Relaxed structures from a DFT study of Ta2Al (P42/mnm)

They can include metastable forms and reference structures, such as a clean host or a free molecule. Learned potentials proposed many of the starting structures, and made any amorphous part.

A crystal (Ta2Al), relaxed in rev-vdW-DF2:
{"group": "P4_2/mnm", "cell": {"a": 9.899, "c": 5.192}, "sites": [["Al", "2b", 0, 0, 0.5], ["Al", "8i", 0.0665, 0.2627, 0.5], ["Ta", "4f", 0.1023, 0.1023, 0], ["Ta", "8i", 0.0358, 0.3708, 0], ["Ta", "8j", 0.1815, 0.8185, 0.2482]]}
